Crystal record: Ta4NbMo2 (Cmmm)

Ta4NbMo2 was built from Ta4V3 (P6/mmm; itself a constructed crystal) by replacing V by Nb, then replacing 66.7% of the Nb by Mo in an ordered pattern.

Our DFT code relaxed the cell in r2SCAN, with our DFT code's soft PAW datasets, plane waves to 500 eV, Gaussian smearing of 0.1 eV. A copy was also relaxed with the hybrid HSE06 (our DFT code) and PBEsol (our DFT code).

Computing times, on virtual CPUs of a shared AMD EPYC server
Method | k-points | One run
r2SCAN (our DFT code) | 9×9×7 | 59 s on 1 CPU
r2SCAN (VASP) | 9×9×7 | not given
PBEsol (our DFT code) | 9×9×7 | 41 s on 1 CPU
r2SCAN+SOC (our DFT code) | 9×9×7 | 74 s on 2 CPUs
OFR2 (VASP) | 9×9×7 | not given
HSE12s+SOC (our DFT code) | 7×7×6 | 2.3 min on 16 CPUs
HSE06 (our DFT code) | 7×7×6 | 48 s on 6 CPUs
One run is the wall time to compute the 7-atom cell from scratch, at fixed geometry with those k-points, plus any analysis of its bands, orbitals and charges, which differs between methods.

HSE06 tends to make a metal's bands too wide and its moments too large, so a GGA is often nearer to measurement. The density of states is a broadened average over interpolated bands, and can be 20% or more from the value at the Fermi level itself.

The crystal is orthorhombic (Cmmm). Its primitive cell in JSON:
{"lattice_angstrom": [[5.168, 0.0115, 0.0], [-2.5741, 4.4584, 0.0], [0.0, 0.0, 5.3906]], "species": ["Mo", "Mo", "Nb", "Ta", "Ta", "Ta", "Ta"], "fractional": [[0.5, 0.0, 0.5], [0.5, 0.5, 0.5], [0.0, 0.5, 0.5], [0.337, 0.6685, 0.0], [0.663, 0.3315, 0.0], [0.0, 0.0, 0.2405], [0.0, 0.0, 0.7595]]}

Property | Method and value
Formation energy (eV/atom) | r2SCAN gives 0.030, HSE06 gives −0.008, PBEsol gives 0.042
Volume per atom (Å³) | r2SCAN gives 17.77, HSE06 gives 17.70, PBEsol gives 17.40
Bulk modulus (GPa) | HSE06 gives 217, PBEsol gives 217
Density of states within 0.4 eV of E_F (states/eV per atom) | r2SCAN gives 0.85, HSE06 gives 0.66, PBEsol gives 0.90

It has no band gap in r2SCAN. It has none in HSE12s+SOC or HSE06 either.

At 0 K, PBEsol finds no imaginary vibration at the zone centre. In r2SCAN it is unstable against its elements.